Relaxed crystal structures

Tl2Hg3Se4 (C2/c), relaxed in r2SCAN+rVV10:
{"group": "C2/c", "cell": {"a": 12.01, "b": 6.972, "c": 13.408, "beta": 117.28}, "sites": [["Tl", "8f", 0.3689, 0.164, 0.4528], ["Hg", "4e", 0, 0.1152, 0.25], ["Hg", "8f", 0.1544, 0.6302, 0.3472], ["Se", "8f", 0.1715, 0.3527, 0.2376], ["Se", "8f", 0.0838, 0.8903, 0.4325]]}

Cs2Cd3Se4 (Ibam), relaxed in r2SCAN+rVV10:
{"group": "Ibam", "cell": {"a": 6.391, "b": 12.27, "c": 14.649}, "sites": [["Cs", "8j", 0.2312, 0.3803, 0], ["Cd", "4a", 0, 0, 0.25], ["Cd", "8g", 0, 0.279, 0.25], ["Se", "16k", 0.2201, 0.1328, 0.1423]]}

Tl2Pb3Se4 (P-3m1), relaxed in r2SCAN+rVV10:
{"group": "P-3m1", "cell": {"a": 4.364, "c": 16.231}, "sites": [["Pb", "1a", 0, 0, 0], ["Se", "2d", "1/3", "2/3", 0.1083], ["Pb", "2d", "2/3", "1/3", 0.216], ["Se", "2c", 0, 0, 0.3245], ["Tl", "2d", "1/3", "2/3", 0.4266]]}

Tl2Cd3Se4 (C2/c), relaxed in r2SCAN+rVV10:
{"group": "C2/c", "cell": {"a": 12.096, "b": 6.996, "c": 13.181, "beta": 118.22}, "sites": [["Tl", "8f", 0.3735, 0.1695, 0.4632], ["Cd", "4e", 0, 0.1133, 0.25], ["Cd", "8f", 0.2194, 0.6664, 0.3601], ["Se", "8f", 0.1592, 0.3555, 0.2345], ["Se", "8f", 0.0796, 0.8665, 0.4232]]}

Tl2Cd3Se4 (P-3m1), relaxed in r2SCAN+rVV10:
{"group": "P-3m1", "cell": {"a": 8.75, "c": 7.833}, "sites": [["Tl", "1a", 0, 0, 0], ["Tl", "3e", 0.5, 0, 0], ["Cd", "6i", 0.1688, 0.3376, 0.6299], ["Se", "6i", 0.1722, 0.3444, 0.2807], ["Se", "2d", "2/3", "1/3", 0.2526]]}

Tl2Cd3Se4 (P-4m2), relaxed in r2SCAN+rVV10:
{"group": "P-4m2", "cell": {"a": 4.193, "c": 14.683}, "sites": [["Cd", "1a", 0, 0, 0], ["Cd", "2f", 0.5, 0.5, 0.2164], ["Se", "2g", 0, 0.5, 0.1081], ["Se", "2g", 0, 0.5, 0.6694], ["Tl", "2g", 0, 0.5, 0.4171]]}

Tl2Pb3Se4 (C2/m), relaxed in r2SCAN+rVV10:
{"group": "C2/m", "cell": {"a": 14.07, "b": 4.334, "c": 10.273, "beta": 117.48}, "sites": [["Tl", "4i", 0.0909, 0.5, 0.9124], ["Pb", "4i", 0.2089, 0, 0.2945], ["Pb", "2c", 0, 0, 0.5], ["Se", "4i", 0.1861, 0, 0.8039], ["Se", "4i", 0.118, 0.5, 0.4218]]}

Tl2Cd3Se4 (Pmc21), relaxed in r2SCAN+rVV10:
{"group": "Pmc2_1", "cell": {"a": 4.343, "b": 17.332, "c": 7.037}, "sites": [["Cd", "2a", 0, 0.0646, 0.3868], ["Cd", "2b", 0.5, 0.1509, 0.8906], ["Cd", "2b", 0.5, 0.2729, 0.375], ["Se", "2a", 0, 0.0784, 0.013], ["Se", "2b", 0.5, 0.1342, 0.5161], ["Se", "2b", 0.5, 0.2956, 0.0016], ["Se", "2a", 0, 0.3541, 0.4924], ["Tl", "2a", 0, 0.4066, 0.0895], ["Tl", "2b", 0.5, 0.4383, 0.7112]]}

Cu2Cd3Se4 (P-4m2), relaxed in r2SCAN+rVV10:
{"group": "P-4m2", "cell": {"a": 4.157, "c": 12.576}, "sites": [["Cd", "1a", 0, 0, 0], ["Cd", "2f", 0.5, 0.5, 0.2549], ["Se", "2g", 0, 0.5, 0.128], ["Se", "2g", 0, 0.5, 0.6095], ["Cu", "1c", 0.5, 0.5, 0.5], ["Cu", "1d", 0, 0, 0.5]]}

Cu2Cd3Se4 (P-42m), relaxed in r2SCAN+rVV10:
{"group": "P-42m", "cell": {"a": 6.03, "c": 6.479}, "sites": [["Cd", "1d", 0.5, 0.5, 0], ["Cd", "2f", 0.5, 0, 0.5], ["Cu", "2g", 0, 0, 0.1872], ["Se", "4n", 0.2588, 0.2588, 0.2575]]}

Cs2Ni3Se4 (Fmmm), relaxed in r2SCAN+rVV10:
{"group": "Fmmm", "cell": {"a": 6.156, "b": 10.511, "c": 14.472}, "sites": [["Cs", "8i", 0, 0, 0.16], ["Ni", "4b", 0, 0, 0.5], ["Ni", "8e", 0.25, 0.25, 0], ["Se", "16m", 0, 0.3324, 0.1045]]}

Tl2Hg3Se4 (C2/c), relaxed in r2SCAN:
{"group": "C2/c", "cell": {"a": 12.275, "b": 6.965, "c": 13.887, "beta": 117.36}, "sites": [["Tl", "8f", 0.3716, 0.1649, 0.4467], ["Hg", "4e", 0, 0.1198, 0.25], ["Hg", "8f", 0.1531, 0.6332, 0.348], ["Se", "8f", 0.1729, 0.3569, 0.2437], ["Se", "8f", 0.0861, 0.8975, 0.4288]]}
